Relaxed structures from a DFT study of these cases:
- a 2-atom Au cluster on Si(111), with one H on each top Si atom
- a single Au adatom on Si(111), with one H on each top Si atom
- a 3-atom Au cluster on Si(111), with one H on each top Si atom

They can include metastable forms and reference structures, such as a clean host or a free molecule. Learned potentials proposed many of the starting structures, and made any amorphous part.

A slab (AuH18Si54, net moment 1 μB), relaxed in r2SCAN+rVV10 with the first 27 atoms held:
73
Lattice="11.531 0 0 -5.7655 9.9861 0 0 0 28.5" pbc="T T F"
H 1.922 1.11 2
H 5.766 1.11 2
H 9.609 1.11 2
H 0 4.438 2
H 3.844 4.438 2
H 7.687 4.438 2
H -1.922 7.767 2
H 1.922 7.767 2
H 5.766 7.767 2
Si 1.922 1.11 3.496
Si 5.766 1.11 3.496
Si 9.609 1.11 3.496
Si 0 4.438 3.496
Si 3.844 4.438 3.496
Si 7.687 4.438 3.496
Si -1.922 7.767 3.496
Si 1.922 7.767 3.496
Si 5.766 7.767 3.496
Si 0 0 4.28
Si 3.844 0 4.28
Si 7.687 0 4.28
Si -1.922 3.329 4.28
Si 1.922 3.329 4.28
Si 5.766 3.329 4.28
Si -3.844 6.657 4.28
Si 0 6.657 4.28
Si 3.844 6.657 4.28
Si 11.527 0.002 6.632
Si -1.92 3.331 6.628
Si 1.915 3.331 6.629
Si 5.763 3.332 6.633
Si -0.003 6.665 6.634
Si 3.84 6.66 6.632
Si 7.684 6.66 6.633
Si -1.92 9.983 6.637
Si 1.912 9.983 6.637
Si -0.005 2.22 7.429
Si 3.835 2.222 7.414
Si 7.687 2.222 7.413
Si -1.925 5.55 7.419
Si 1.915 5.551 7.419
Si 5.76 5.552 7.426
Si -3.849 8.881 7.424
Si 3.837 8.881 7.424
Si -0.006 8.877 7.459
Si -0.008 2.224 9.786
Si 3.811 2.242 9.766
Si 7.705 2.242 9.764
Si -1.927 5.551 9.77
Si 1.911 5.554 9.77
Si 5.756 5.556 9.781
Si -3.854 8.881 9.778
Si -0.012 8.881 9.848
Si 3.834 8.881 9.778
Si 5.757 1.171 10.5
Si -0.01 4.447 10.548
Si 3.828 4.454 10.547
Si 7.68 4.453 10.546
Si 5.753 7.776 10.549
Si 1.911 1.111 10.554
Si 9.6 1.112 10.554
Si -1.953 7.759 10.566
Si 1.926 7.763 10.564
H 1.92 1.118 12.05
H 9.584 1.119 12.049
H 3.822 4.442 12.042
H 7.683 4.441 12.042
H -0.013 4.456 12.043
H 5.751 7.779 12.045
H 5.755 1.502 12.09
H -2.021 7.71 12.06
H 1.988 7.716 12.059
Au -0.025 9.769 12.603

A slab (AuH18Si54, net moment 1 μB), relaxed in r2SCAN+rVV10 with the first 27 atoms held:
73
Lattice="11.531 0 0 -5.7655 9.9861 0 0 0 28.5" pbc="T T F"
H 1.922 1.11 2
H 5.766 1.11 2
H 9.609 1.11 2
H 0 4.438 2
H 3.844 4.438 2
H 7.687 4.438 2
H -1.922 7.767 2
H 1.922 7.767 2
H 5.766 7.767 2
Si 1.922 1.11 3.496
Si 5.766 1.11 3.496
Si 9.609 1.11 3.496
Si 0 4.438 3.496
Si 3.844 4.438 3.496
Si 7.687 4.438 3.496
Si -1.922 7.767 3.496
Si 1.922 7.767 3.496
Si 5.766 7.767 3.496
Si 0 0 4.28
Si 3.844 0 4.28
Si 7.687 0 4.28
Si -1.922 3.329 4.28
Si 1.922 3.329 4.28
Si 5.766 3.329 4.28
Si -3.844 6.657 4.28
Si 0 6.657 4.28
Si 3.844 6.657 4.28
Si 3.839 0.001 6.633
Si 7.685 0.009 6.637
Si 11.527 0.001 6.632
Si 1.917 3.334 6.628
Si 5.77 3.329 6.636
Si 9.602 3.328 6.634
Si -0.002 6.655 6.63
Si 3.84 6.66 6.632
Si 7.684 6.659 6.633
Si -0.005 2.224 7.417
Si 3.837 2.226 7.413
Si -1.927 5.549 7.422
Si 1.918 5.552 7.429
Si 5.759 5.55 7.425
Si -3.85 8.879 7.426
Si -0.003 8.876 7.415
Si 3.836 8.88 7.425
Si 7.684 2.224 7.457
Si -0.008 2.226 9.767
Si 3.81 2.236 9.764
Si 7.679 2.225 9.844
Si -1.93 5.548 9.774
Si 1.913 5.553 9.786
Si 5.757 5.554 9.778
Si -3.855 8.88 9.781
Si -0.012 8.85 9.768
Si 3.835 8.881 9.779
Si 1.903 1.115 10.545
Si 5.711 1.087 10.501
Si -0.011 4.441 10.548
Si -1.939 7.764 10.548
Si 5.752 7.772 10.55
Si 9.619 1.108 10.562
Si 3.836 4.447 10.553
Si 7.676 4.463 10.567
Si 1.915 7.774 10.557
H 1.909 1.128 12.04
H -0.019 4.436 12.043
H 3.836 4.434 12.048
H -1.929 7.769 12.043
H 5.749 7.773 12.045
H 5.398 0.967 12.091
H 9.699 1.079 12.058
H 7.68 4.529 12.062
H 1.901 7.781 12.052
Au 6.974 1.632 12.614

A slab (AuH18Si54, net moment 0.5 μB), relaxed in r2SCAN+rVV10 with the first 27 atoms held:
73
Lattice="11.531 0 0 -5.7655 9.9861 0 0 0 28.5" pbc="T T F"
H 1.922 1.11 2
H 5.766 1.11 2
H 9.609 1.11 2
H 0 4.438 2
H 3.844 4.438 2
H 7.687 4.438 2
H -1.922 7.767 2
H 1.922 7.767 2
H 5.766 7.767 2
Si 1.922 1.11 3.496
Si 5.766 1.11 3.496
Si 9.609 1.11 3.496
Si 0 4.438 3.496
Si 3.844 4.438 3.496
Si 7.687 4.438 3.496
Si -1.922 7.767 3.496
Si 1.922 7.767 3.496
Si 5.766 7.767 3.496
Si 0 0 4.28
Si 3.844 0 4.28
Si 7.687 0 4.28
Si -1.922 3.329 4.28
Si 1.922 3.329 4.28
Si 5.766 3.329 4.28
Si -3.844 6.657 4.28
Si 0 6.657 4.28
Si 3.844 6.657 4.28
Si 3.844 0 6.602
Si 7.694 0 6.63
Si 11.525 0 6.629
Si -1.921 3.329 6.628
Si 1.919 3.335 6.629
Si 5.769 3.335 6.63
Si 0.004 6.652 6.63
Si 3.844 6.657 6.642
Si 7.684 6.652 6.63
Si 0 2.219 7.414
Si 3.844 2.213 7.376
Si 7.689 2.219 7.414
Si -1.921 5.547 7.414
Si 1.925 5.549 7.442
Si 5.763 5.549 7.443
Si -3.837 8.88 7.375
Si -0.005 8.88 7.377
Si 3.844 8.873 7.442
Si 3.845 2.181 9.707
Si -3.81 8.895 9.706
Si -0.03 8.894 9.708
Si 0.002 2.218 9.763
Si 7.686 2.218 9.764
Si -1.921 5.55 9.764
Si 1.906 5.537 9.814
Si 5.782 5.538 9.816
Si 3.845 8.896 9.814
Si 1.93 1.105 10.502
Si 5.759 1.105 10.503
Si 9.61 1.13 10.543
Si -0.017 4.428 10.543
Si 7.706 4.428 10.544
Si -1.921 7.776 10.503
Si 1.878 7.792 10.549
Si 5.814 7.795 10.55
Si 3.844 4.382 10.55
Au 3.852 6.653 11.81
H 1.957 1.089 11.997
H 5.733 1.09 11.998
H 9.611 1.146 12.038
H 3.846 4.058 12.025
H -0.031 4.418 12.038
H 7.723 4.417 12.039
H -1.921 7.805 11.998
H 1.6 7.953 12.025
H 6.096 7.955 12.025

A slab (AuH18Si54, net moment 1 μB), relaxed in r2SCAN+rVV10 with the first 27 atoms held:
73
Lattice="11.531 0 0 -5.7655 9.9861 0 0 0 28.5" pbc="T T F"
H 1.922 1.11 2
H 5.766 1.11 2
H 9.609 1.11 2
H 0 4.438 2
H 3.844 4.438 2
H 7.687 4.438 2
H -1.922 7.767 2
H 1.922 7.767 2
H 5.766 7.767 2
Si 1.922 1.11 3.496
Si 5.766 1.11 3.496
Si 9.609 1.11 3.496
Si 0 4.438 3.496
Si 3.844 4.438 3.496
Si 7.687 4.438 3.496
Si -1.922 7.767 3.496
Si 1.922 7.767 3.496
Si 5.766 7.767 3.496
Si 0 0 4.28
Si 3.844 0 4.28
Si 7.687 0 4.28
Si -1.922 3.329 4.28
Si 1.922 3.329 4.28
Si 5.766 3.329 4.28
Si -3.844 6.657 4.28
Si 0 6.657 4.28
Si 3.844 6.657 4.28
Si 3.844 0 6.628
Si 7.687 0.018 6.637
Si -1.913 3.334 6.638
Si 1.926 3.325 6.628
Si 5.781 3.319 6.637
Si 3.831 6.65 6.61
Si -3.844 6.66 6.625
Si -0.001 6.663 6.628
Si -5.764 9.985 6.625
Si 0.006 2.216 7.417
Si 3.851 2.218 7.414
Si 1.914 5.544 7.408
Si 5.755 5.548 7.373
Si -1.922 5.555 7.418
Si -3.843 8.877 7.414
Si 0.003 8.884 7.414
Si 3.838 8.867 7.373
Si 7.712 2.233 7.478
Si 5.721 5.557 9.702
Si 3.829 8.834 9.701
Si 0.015 2.205 9.769
Si 3.848 2.218 9.764
Si 1.9 5.535 9.756
Si -1.926 5.569 9.77
Si -3.851 8.873 9.765
Si 0.001 8.882 9.764
Si 7.685 2.22 9.892
Si 1.935 1.105 10.527
Si -0.02 4.427 10.536
Si 3.829 4.44 10.511
Si -1.919 7.782 10.527
Si 1.916 7.754 10.51
Si 5.746 7.756 10.493
Si 9.694 1.018 10.579
Si 5.746 1.099 10.562
Si 7.651 4.559 10.581
H 9.97 0.611 12.013
H 1.932 1.109 12.022
H 0.033 4.458 12.03
H 3.859 4.46 12.006
H 7.434 5.007 12.012
H 5.715 7.738 11.988
H -1.917 7.777 12.023
H 1.949 7.771 12.006
H 5.699 1.071 12.056
Au 8.832 2.881 12.053

A slab (AuH18Si54, net moment 0.5 μB), relaxed in PBEsol with the first 27 atoms held:
73
Lattice="11.531 0 0 -5.7655 9.9861 0 0 0 28.5" pbc="T T F"
H 1.922 1.11 2
H 5.766 1.11 2
H 9.609 1.11 2
H 0 4.438 2
H 3.844 4.438 2
H 7.687 4.438 2
H -1.922 7.767 2
H 1.922 7.767 2
H 5.766 7.767 2
Si 1.922 1.11 3.496
Si 5.766 1.11 3.496
Si 9.609 1.11 3.496
Si 0 4.438 3.496
Si 3.844 4.438 3.496
Si 7.687 4.438 3.496
Si -1.922 7.767 3.496
Si 1.922 7.767 3.496
Si 5.766 7.767 3.496
Si 0 0 4.28
Si 3.844 0 4.28
Si 7.687 0 4.28
Si -1.922 3.329 4.28
Si 1.922 3.329 4.28
Si 5.766 3.329 4.28
Si -3.844 6.657 4.28
Si 0 6.657 4.28
Si 3.844 6.657 4.28
Si 0.005 0.007 6.628
Si 3.845 0.001 6.626
Si 7.686 0.012 6.629
Si -1.919 3.33 6.642
Si 1.92 3.322 6.628
Si 5.776 3.321 6.629
Si -3.835 6.658 6.628
Si -0.007 6.659 6.628
Si 3.843 6.657 6.597
Si 0 2.221 7.441
Si 3.848 2.22 7.408
Si -1.92 5.546 7.441
Si 1.928 5.551 7.366
Si 5.76 5.552 7.363
Si -3.841 8.878 7.408
Si 0.003 8.879 7.408
Si 3.844 8.869 7.363
Si 7.696 2.224 7.451
Si 1.96 5.569 9.695
Si 5.721 5.572 9.69
Si 3.842 8.825 9.691
Si 0.021 2.206 9.811
Si 3.848 2.221 9.756
Si 7.675 2.212 9.825
Si -1.923 5.572 9.811
Si -3.844 8.876 9.756
Si 0.004 8.878 9.756
Si 9.618 1.029 10.535
Si 1.946 1.099 10.534
Si 5.75 1.1 10.538
Si 3.843 4.446 10.492
Si 0.058 4.472 10.533
Si 7.622 4.485 10.535
Si -1.919 7.792 10.534
Si 1.928 7.762 10.493
Si 5.759 7.763 10.49
Au 9.595 3.319 11.662
H 9.639 0.714 12.025
H 1.964 1.09 12.041
H 5.719 1.082 12.045
H 3.846 4.481 11.999
H 0.326 4.626 12.023
H 7.358 4.662 12.025
H 1.96 7.747 11.999
H 5.726 7.743 11.996
H -1.919 7.813 12.041

A slab (AuH18Si54, net moment 0.5 μB), relaxed in rev-vdW-DF2 with the first 27 atoms held:
73
Lattice="11.531 0 0 -5.7655 9.9861 0 0 0 28.5" pbc="T T F"
H 1.922 1.11 2
H 5.766 1.11 2
H 9.609 1.11 2
H 0 4.438 2
H 3.844 4.438 2
H 7.687 4.438 2
H -1.922 7.767 2
H 1.922 7.767 2
H 5.766 7.767 2
Si 1.922 1.11 3.496
Si 5.766 1.11 3.496
Si 9.609 1.11 3.496
Si 0 4.438 3.496
Si 3.844 4.438 3.496
Si 7.687 4.438 3.496
Si -1.922 7.767 3.496
Si 1.922 7.767 3.496
Si 5.766 7.767 3.496
Si 0 0 4.28
Si 3.844 0 4.28
Si 7.687 0 4.28
Si -1.922 3.329 4.28
Si 1.922 3.329 4.28
Si 5.766 3.329 4.28
Si -3.844 6.657 4.28
Si 0 6.657 4.28
Si 3.844 6.657 4.28
Si 0.004 0.001 6.634
Si 3.846 0.002 6.637
Si 7.688 0.02 6.645
Si 1.925 3.323 6.637
Si 5.783 3.319 6.645
Si 3.83 6.649 6.612
Si -3.841 6.66 6.634
Si -0.004 6.662 6.637
Si -1.915 3.332 6.652
Si 0.004 2.215 7.446
Si 3.853 2.22 7.431
Si 1.915 5.544 7.416
Si -1.923 5.553 7.447
Si 5.754 5.551 7.382
Si -3.841 8.878 7.43
Si 0.005 8.884 7.432
Si 3.841 8.865 7.382
Si 7.709 2.231 7.503
Si 5.715 5.565 9.715
Si 3.833 8.825 9.715
Si 0.015 2.197 9.815
Si 3.856 2.222 9.789
Si 1.898 5.534 9.765
Si -1.934 5.571 9.815
Si -3.845 8.876 9.788
Si 0.009 8.885 9.789
Si 7.694 2.223 9.919
Si 3.828 4.448 10.535
Si 1.923 7.748 10.535
Si 5.752 7.759 10.518
Si 9.666 1.021 10.61
Si 1.945 1.105 10.565
Si 5.754 1.103 10.599
Si -0.022 4.425 10.581
Si 7.639 4.531 10.609
Si -1.914 7.789 10.565
Au 9.189 3.086 12.049
H 3.856 4.473 12.041
H 5.718 7.739 12.023
H 1.958 7.76 12.041
H 9.832 0.589 12.061
H 1.952 1.101 12.071
H 5.697 1.069 12.103
H 0.128 4.512 12.08
H 7.35 4.888 12.062
H -1.914 7.796 12.071

A slab (Au2H18Si54), relaxed in r2SCAN+rVV10 with the first 27 atoms held:
74
Lattice="11.531 0 0 -5.7655 9.9861 0 0 0 28.5" pbc="T T F"
H 1.922 1.11 2
H 5.766 1.11 2
H 9.609 1.11 2
H 0 4.438 2
H 3.844 4.438 2
H 7.687 4.438 2
H -1.922 7.767 2
H 1.922 7.767 2
H 5.766 7.767 2
Si 1.922 1.11 3.496
Si 5.766 1.11 3.496
Si 9.609 1.11 3.496
Si 0 4.438 3.496
Si 3.844 4.438 3.496
Si 7.687 4.438 3.496
Si -1.922 7.767 3.496
Si 1.922 7.767 3.496
Si 5.766 7.767 3.496
Si 0 0 4.28
Si 3.844 0 4.28
Si 7.687 0 4.28
Si -1.922 3.329 4.28
Si 1.922 3.329 4.28
Si 5.766 3.329 4.28
Si -3.844 6.657 4.28
Si 0 6.657 4.28
Si 3.844 6.657 4.28
Si 3.848 0 6.629
Si 7.689 0 6.629
Si 1.921 3.334 6.622
Si 5.762 3.325 6.633
Si 9.599 3.334 6.623
Si -3.843 6.655 6.631
Si 0.002 6.658 6.627
Si 3.847 6.656 6.629
Si 5.765 9.982 6.627
Si -0.004 2.223 7.38
Si 3.83 2.217 7.415
Si 7.687 2.217 7.42
Si 1.924 5.549 7.414
Si 5.766 5.544 7.42
Si -1.918 5.55 7.416
Si -3.84 8.879 7.413
Si 0.005 8.874 7.414
Si 3.844 8.875 7.417
Si -0.012 2.232 9.721
Si 3.904 2.201 9.772
Si 7.702 2.224 9.771
Si 1.938 5.541 9.765
Si 5.772 5.535 9.773
Si -1.914 5.558 9.768
Si -3.841 8.85 9.772
Si 0.02 8.894 9.761
Si 3.846 8.873 9.768
Si 1.907 1.108 10.46
Si 9.622 1.111 10.517
Si 0.01 4.439 10.516
Si 3.852 4.418 10.532
Si 7.703 4.44 10.533
Si -1.894 7.779 10.533
Si 1.924 7.76 10.526
Si 5.762 7.755 10.532
Si 5.831 1.098 10.591
H 9.659 1.129 12.013
H 0.013 4.401 12.012
H 3.85 4.417 12.028
H 7.703 4.439 12.028
H -1.903 7.773 12.028
H 1.922 7.763 12.022
H 5.773 7.766 12.028
H 1.025 1.068 12.064
Au 5.112 1.097 12.77
Au 2.449 1.093 12.852
H 3.714 1.133 14.038

A slab (Au2H18Si54), relaxed in PBEsol with the first 27 atoms held:
74
Lattice="11.531 0 0 -5.7655 9.9861 0 0 0 28.5" pbc="T T F"
H 1.922 1.11 2
H 5.766 1.11 2
H 9.609 1.11 2
H 0 4.438 2
H 3.844 4.438 2
H 7.687 4.438 2
H -1.922 7.767 2
H 1.922 7.767 2
H 5.766 7.767 2
Si 1.922 1.11 3.496
Si 5.766 1.11 3.496
Si 9.609 1.11 3.496
Si 0 4.438 3.496
Si 3.844 4.438 3.496
Si 7.687 4.438 3.496
Si -1.922 7.767 3.496
Si 1.922 7.767 3.496
Si 5.766 7.767 3.496
Si 0 0 4.28
Si 3.844 0 4.28
Si 7.687 0 4.28
Si -1.922 3.329 4.28
Si 1.922 3.329 4.28
Si 5.766 3.329 4.28
Si -3.844 6.657 4.28
Si 0 6.657 4.28
Si 3.844 6.657 4.28
Si 3.849 0.001 6.627
Si 7.688 0 6.626
Si 1.921 3.334 6.619
Si 5.761 3.323 6.631
Si 9.596 3.334 6.622
Si -3.844 6.656 6.629
Si 0.002 6.658 6.624
Si 3.847 6.655 6.626
Si 5.765 9.981 6.624
Si -0.006 2.223 7.371
Si 3.829 2.217 7.413
Si 7.685 2.216 7.42
Si 1.924 5.548 7.407
Si 5.767 5.543 7.413
Si -1.919 5.551 7.41
Si -3.84 8.88 7.41
Si 0.005 8.874 7.409
Si 3.844 8.874 7.41
Si -0.013 2.233 9.709
Si 3.91 2.195 9.77
Si 7.702 2.223 9.771
Si 1.94 5.538 9.755
Si 5.771 5.533 9.763
Si -1.914 5.561 9.759
Si -3.842 8.85 9.767
Si 0.023 8.895 9.755
Si 3.846 8.871 9.758
Si 1.906 1.111 10.448
Si 9.627 1.109 10.506
Si 0.01 4.44 10.502
Si 3.852 4.415 10.519
Si 7.704 4.442 10.522
Si -1.893 7.781 10.523
Si 1.925 7.756 10.513
Si 5.76 7.752 10.519
Si 5.835 1.094 10.598
H 9.674 1.125 12.014
H 0.011 4.4 12.009
H 3.852 4.417 12.028
H 7.703 4.447 12.029
H -1.902 7.775 12.03
H 1.927 7.756 12.02
H 5.769 7.763 12.026
H 0.956 1.08 12.07
Au 2.397 1.099 12.831
Au 5.043 1.1 12.757
H 3.682 1.139 14.018

A slab (Au2H18Si54), relaxed in rev-vdW-DF2 with the first 27 atoms held:
74
Lattice="11.531 0 0 -5.7655 9.9861 0 0 0 28.5" pbc="T T F"
H 1.922 1.11 2
H 5.766 1.11 2
H 9.609 1.11 2
H 0 4.438 2
H 3.844 4.438 2
H 7.687 4.438 2
H -1.922 7.767 2
H 1.922 7.767 2
H 5.766 7.767 2
Si 1.922 1.11 3.496
Si 5.766 1.11 3.496
Si 9.609 1.11 3.496
Si 0 4.438 3.496
Si 3.844 4.438 3.496
Si 7.687 4.438 3.496
Si -1.922 7.767 3.496
Si 1.922 7.767 3.496
Si 5.766 7.767 3.496
Si 0 0 4.28
Si 3.844 0 4.28
Si 7.687 0 4.28
Si -1.922 3.329 4.28
Si 1.922 3.329 4.28
Si 5.766 3.329 4.28
Si -3.844 6.657 4.28
Si 0 6.657 4.28
Si 3.844 6.657 4.28
Si 3.848 0 6.638
Si 7.688 0 6.638
Si 1.921 3.334 6.63
Si 5.761 3.324 6.642
Si 9.598 3.333 6.632
Si 0.002 6.658 6.635
Si 3.846 6.656 6.638
Si 7.687 6.655 6.64
Si 5.765 9.981 6.636
Si -0.005 2.223 7.396
Si 3.83 2.217 7.436
Si 7.686 2.217 7.438
Si -1.919 5.55 7.432
Si 1.923 5.549 7.431
Si 5.766 5.544 7.436
Si -3.84 8.879 7.432
Si 0.004 8.874 7.432
Si 3.844 8.874 7.434
Si -0.013 2.233 9.745
Si 3.905 2.202 9.803
Si 7.701 2.224 9.798
Si 1.937 5.542 9.789
Si 5.771 5.535 9.796
Si -1.915 5.557 9.79
Si -3.841 8.849 9.8
Si 0.019 8.894 9.787
Si 3.846 8.873 9.794
Si 1.907 1.108 10.494
Si 0.009 4.439 10.548
Si 5.831 1.096 10.629
Si 9.622 1.111 10.55
Si 3.85 4.422 10.565
Si 7.702 4.441 10.566
Si -1.895 7.776 10.566
Si 1.923 7.76 10.559
Si 5.761 7.754 10.565
H 1.002 1.064 12.104
H 9.66 1.129 12.057
H 0.009 4.403 12.054
H 3.848 4.428 12.072
H 7.702 4.442 12.072
H -1.905 7.765 12.072
H 1.921 7.76 12.065
H 5.77 7.764 12.072
Au 5.122 1.096 12.828
Au 2.429 1.094 12.919
H 3.703 1.132 14.102

A slab (Au3H18Si54, net moment 1 μB), relaxed in r2SCAN+rVV10 with the first 27 atoms held:
75
Lattice="11.531 0 0 -5.7655 9.9861 0 0 0 28.5" pbc="T T F"
H 1.922 1.11 2
H 5.766 1.11 2
H 9.609 1.11 2
H 0 4.438 2
H 3.844 4.438 2
H 7.687 4.438 2
H -1.922 7.767 2
H 1.922 7.767 2
H 5.766 7.767 2
Si 1.922 1.11 3.496
Si 5.766 1.11 3.496
Si 9.609 1.11 3.496
Si 0 4.438 3.496
Si 3.844 4.438 3.496
Si 7.687 4.438 3.496
Si -1.922 7.767 3.496
Si 1.922 7.767 3.496
Si 5.766 7.767 3.496
Si 0 0 4.28
Si 3.844 0 4.28
Si 7.687 0 4.28
Si -1.922 3.329 4.28
Si 1.922 3.329 4.28
Si 5.766 3.329 4.28
Si -3.844 6.657 4.28
Si 0 6.657 4.28
Si 3.844 6.657 4.28
Si -0.001 0.003 6.63
Si 3.854 0.001 6.626
Si 7.686 0 6.628
Si 1.922 3.327 6.625
Si 5.759 3.324 6.62
Si 9.61 3.325 6.627
Si -3.835 6.655 6.63
Si -0.003 6.653 6.632
Si 3.835 6.669 6.632
Si 0.004 2.22 7.414
Si 3.842 2.219 7.414
Si 7.678 2.226 7.392
Si -1.922 5.537 7.429
Si 1.921 5.545 7.413
Si 5.764 5.547 7.379
Si -3.837 8.88 7.397
Si 0.004 8.871 7.419
Si 3.843 8.885 7.432
Si 7.734 2.178 9.732
Si 5.781 5.498 9.747
Si -3.805 8.897 9.746
Si -0.016 2.194 9.759
Si 3.864 2.207 9.764
Si -1.929 5.526 9.796
Si 1.912 5.532 9.762
Si 0.003 8.871 9.772
Si 3.805 8.903 9.798
Si 5.773 7.778 10.383
Si 1.926 1.124 10.521
Si 5.799 1.109 10.517
Si 0 4.408 10.535
Si 3.84 4.429 10.516
Si 1.912 7.741 10.543
Si -1.916 7.752 10.535
Si 9.631 1.104 10.622
Si 7.695 4.388 10.551
H 1.926 1.097 12.017
H 5.806 1.12 12.013
H 0.021 4.413 12.03
H 3.862 4.442 12.014
H 1.91 7.738 12.038
H -1.932 7.779 12.031
H 5.624 7.985 12.063
Au 6.434 6.52 12.429
Au 9.071 2.036 12.677
Au 7.752 4.316 13.048
H 6.997 5.709 13.864
H 8.5 3.03 14.04

A slab (Au3H18Si54, net moment 1 μB), relaxed in PBEsol with the first 27 atoms held:
75
Lattice="11.531 0 0 -5.7655 9.9861 0 0 0 28.5" pbc="T T F"
H 1.922 1.11 2
H 5.766 1.11 2
H 9.609 1.11 2
H 0 4.438 2
H 3.844 4.438 2
H 7.687 4.438 2
H -1.922 7.767 2
H 1.922 7.767 2
H 5.766 7.767 2
Si 1.922 1.11 3.496
Si 5.766 1.11 3.496
Si 9.609 1.11 3.496
Si 0 4.438 3.496
Si 3.844 4.438 3.496
Si 7.687 4.438 3.496
Si -1.922 7.767 3.496
Si 1.922 7.767 3.496
Si 5.766 7.767 3.496
Si 0 0 4.28
Si 3.844 0 4.28
Si 7.687 0 4.28
Si -1.922 3.329 4.28
Si 1.922 3.329 4.28
Si 5.766 3.329 4.28
Si -3.844 6.657 4.28
Si 0 6.657 4.28
Si 3.844 6.657 4.28
Si 3.855 0.002 6.622
Si 7.685 0.003 6.629
Si 11.528 0.003 6.628
Si 1.921 3.327 6.623
Si 5.758 3.323 6.618
Si 9.608 3.323 6.625
Si -3.833 6.656 6.628
Si -0.006 6.653 6.63
Si 3.831 6.671 6.631
Si 0.002 2.219 7.409
Si 3.841 2.219 7.41
Si 7.677 2.23 7.396
Si -1.924 5.535 7.427
Si 1.918 5.544 7.408
Si 5.763 5.55 7.368
Si -3.837 8.882 7.388
Si 0.003 8.871 7.415
Si 3.841 8.886 7.431
Si 7.739 2.174 9.738
Si 5.785 5.487 9.736
Si -3.804 8.9 9.734
Si -0.016 2.191 9.752
Si 3.867 2.206 9.757
Si -1.939 5.519 9.793
Si 1.905 5.527 9.754
Si -0.004 8.869 9.766
Si 3.795 8.897 9.795
Si 5.772 7.78 10.356
Si 1.928 1.125 10.509
Si 5.8 1.106 10.511
Si -0.007 4.404 10.526
Si 3.837 4.429 10.502
Si -1.923 7.748 10.524
Si 1.901 7.735 10.534
Si 9.637 1.096 10.619
Si 7.693 4.382 10.573
H 1.926 1.095 12.016
H 5.804 1.114 12.019
H 0.016 4.405 12.033
H 3.862 4.445 12.011
H 1.899 7.733 12.04
H -1.944 7.781 12.031
H 5.65 7.943 12.07
Au 6.421 6.422 12.31
Au 9.025 2.034 12.649
Au 7.696 4.276 13.076
H 6.905 5.679 13.832
H 8.428 2.993 14.045

A slab (Au3H18Si54, net moment 1 μB), relaxed in rev-vdW-DF2 with the first 27 atoms held:
75
Lattice="11.531 0 0 -5.7655 9.9861 0 0 0 28.5" pbc="T T F"
H 1.922 1.11 2
H 5.766 1.11 2
H 9.609 1.11 2
H 0 4.438 2
H 3.844 4.438 2
H 7.687 4.438 2
H -1.922 7.767 2
H 1.922 7.767 2
H 5.766 7.767 2
Si 1.922 1.11 3.496
Si 5.766 1.11 3.496
Si 9.609 1.11 3.496
Si 0 4.438 3.496
Si 3.844 4.438 3.496
Si 7.687 4.438 3.496
Si -1.922 7.767 3.496
Si 1.922 7.767 3.496
Si 5.766 7.767 3.496
Si 0 0 4.28
Si 3.844 0 4.28
Si 7.687 0 4.28
Si -1.922 3.329 4.28
Si 1.922 3.329 4.28
Si 5.766 3.329 4.28
Si -3.844 6.657 4.28
Si 0 6.657 4.28
Si 3.844 6.657 4.28
Si -0.002 0.003 6.64
Si 3.851 0 6.636
Si 7.685 0.001 6.636
Si 1.92 3.328 6.634
Si 5.757 3.324 6.629
Si 9.609 3.325 6.635
Si -3.837 6.654 6.64
Si -0.004 6.654 6.64
Si 3.834 6.671 6.64
Si 0.003 2.22 7.435
Si 3.84 2.218 7.433
Si 7.678 2.227 7.41
Si -1.924 5.538 7.447
Si 1.92 5.546 7.43
Si 5.761 5.547 7.402
Si -3.84 8.878 7.421
Si 0.003 8.872 7.437
Si 3.842 8.887 7.451
Si -0.019 2.195 9.789
Si 3.863 2.209 9.791
Si 7.737 2.183 9.759
Si -1.933 5.525 9.823
Si 1.913 5.534 9.786
Si 5.785 5.495 9.779
Si -3.806 8.895 9.781
Si 0.004 8.873 9.797
Si 3.809 8.907 9.824
Si 5.773 7.769 10.428
Si 5.8 1.113 10.549
Si 1.925 1.125 10.559
Si 0.001 4.412 10.568
Si 3.84 4.431 10.553
Si 7.695 4.389 10.602
Si 1.914 7.744 10.575
Si -1.912 7.753 10.57
Si 9.63 1.107 10.67
H 1.927 1.102 12.064
H 5.801 1.12 12.056
H 0.026 4.421 12.073
H 3.854 4.442 12.06
H 1.91 7.739 12.08
H -1.921 7.782 12.075
H 5.57 8.043 12.102
Au 6.395 6.624 12.607
Au 9.061 2.037 12.743
Au 7.73 4.343 13.108
H 6.987 5.737 13.977
H 8.476 3.04 14.111
